Relaxed surfaces of SrCaSn2 (Pmma)

Miller indices refer to the conventional cell with roughly a = 4.4 Å, b = 4.9 Å, c = 11.8 Å. A slab's termination, or an adsorbate's site, needn't be the most stable one. Unless it was free, the lattice is the bulk crystal's, which may come from another functional.

A (001) slab (2 Ca, 4 Sn and 2 Sr atoms), relaxed in RPBE with the first 4 atoms held:
8
Lattice="4.5254 0 0 0 5.0259 0 0 0 24.7197" pbc="T T F"
Ca 1.131 2.513 6.69
Sn 3.394 0 6.979
Sn 1.131 0 9.025
Ca 3.394 2.513 9.621
Sr 1.131 0 12.426
Sn 3.394 2.513 13.119
Sn 1.131 2.513 15.125
Sr 3.394 0 15.701

A (001) slab with H added as an adsorbate (4 Ca, 1 H, 8 Sn and 4 Sr atoms), relaxed in RPBE with the first 8 atoms held:
17
Lattice="4.5254 5.0259 0 -4.5254 5.0259 0 0 0 24.7197" pbc="T T F"
Sr -1.131 5.026 6.53
Sr 3.394 5.026 6.53
Sn 1.131 2.513 7.11
Sn 1.131 7.539 7.11
Sn -1.131 2.513 9.117
Sn -1.131 7.539 9.117
Sr -3.394 5.026 9.801
Sr 1.131 5.026 9.801
Ca -1.131 2.522 12.511
Ca -1.131 7.547 12.626
Sn -3.391 5.037 13.247
Sn 1.129 5.037 13.247
H -1.131 2.52 14.653
Sn 3.394 4.756 15.264
Sn -1.131 5.317 15.27
Ca 0.845 2.525 15.51
Ca 1.417 7.551 15.51

A (001) slab with H added as an adsorbate (4 Ca, 1 H, 8 Sn and 4 Sr atoms), relaxed in RPBE with the first 8 atoms held:
17
Lattice="4.5254 5.0259 0 -4.5254 5.0259 0 0 0 24.7197" pbc="T T F"
Ca 1.131 2.513 6.69
Ca 1.131 7.539 6.69
Sn -1.131 5.026 6.979
Sn 3.394 5.026 6.979
Sn -3.394 5.026 9.025
Sn 1.131 5.026 9.025
Ca -1.131 2.513 9.621
Ca -1.131 7.539 9.621
Sr -3.393 5.02 12.471
Sr 1.13 5.02 12.471
Sn -1.131 2.506 12.879
Sn -1.131 7.534 13.17
Sn 0.901 2.508 15.017
Sn 1.362 7.534 15.017
Sr -1.131 5.353 15.949
Sr 3.394 4.684 15.951
H -1.131 7.53 17.063

A (001) slab (4 Ca, 8 Sn and 4 Sr atoms), relaxed in RPBE with the first 8 atoms held:
16
Lattice="4.5254 5.0259 0 -4.5254 5.0259 0 0 0 24.7197" pbc="T T F"
Ca 1.131 2.513 6.69
Ca 1.131 7.539 6.69
Sn -1.131 5.026 6.979
Sn 3.394 5.026 6.979
Sn -3.394 5.026 9.025
Sn 1.131 5.026 9.025
Ca -1.131 2.513 9.621
Ca -1.131 7.539 9.621
Sr -3.394 5.026 12.419
Sr 1.131 5.026 12.419
Sn -1.131 2.513 13.123
Sn -1.131 7.539 13.12
Sn 1.131 2.513 15.134
Sn 1.131 7.539 15.134
Sr -1.131 5.027 15.718
Sr 3.394 5.025 15.718

A (001) slab with CO added as an adsorbate (1 C, 4 Ca, 1 O, 8 Sn and 4 Sr atoms), relaxed in RPBE with the first 8 atoms held:
18
Lattice="4.5254 5.0259 0 -4.5254 5.0259 0 0 0 24.7197" pbc="T T F"
Ca 1.131 2.513 6.69
Ca 1.131 7.539 6.69
Sn -1.131 5.026 6.979
Sn 3.394 5.026 6.979
Sn -3.394 5.026 9.025
Sn 1.131 5.026 9.025
Ca -1.131 2.513 9.621
Ca -1.131 7.539 9.621
Sr -3.402 5.026 12.422
Sr 1.126 5.026 12.433
Sn -1.139 2.513 13.106
Sn -1.139 7.539 13.106
Sn 1.131 2.497 15.083
Sn 1.131 7.555 15.083
Sr -1.139 5.026 15.776
Sr 3.367 5.026 15.763
C 1.314 5.026 17.463
O 0.317 5.026 18.102

A (001) slab with CO added as an adsorbate (1 C, 4 Ca, 1 O, 8 Sn and 4 Sr atoms), relaxed in RPBE with the first 8 atoms held:
18
Lattice="4.5254 5.0259 0 -4.5254 5.0259 0 0 0 24.7197" pbc="T T F"
Sr -1.131 5.026 6.53
Sr 3.394 5.026 6.53
Sn 1.131 2.513 7.11
Sn 1.131 7.539 7.11
Sn -1.131 2.513 9.117
Sn -1.131 7.539 9.117
Sr -3.394 5.026 9.801
Sr 1.131 5.026 9.801
Ca -1.095 2.522 12.601
Ca -1.092 7.549 12.592
Sn -3.357 5.036 13.204
Sn 1.168 5.034 13.203
Sn 3.418 4.992 15.2
Sn -1.106 5.086 15.2
Ca 1.26 7.553 15.647
Ca 1.13 2.525 15.66
C -1.281 2.531 17.146
O -0.263 2.529 17.772
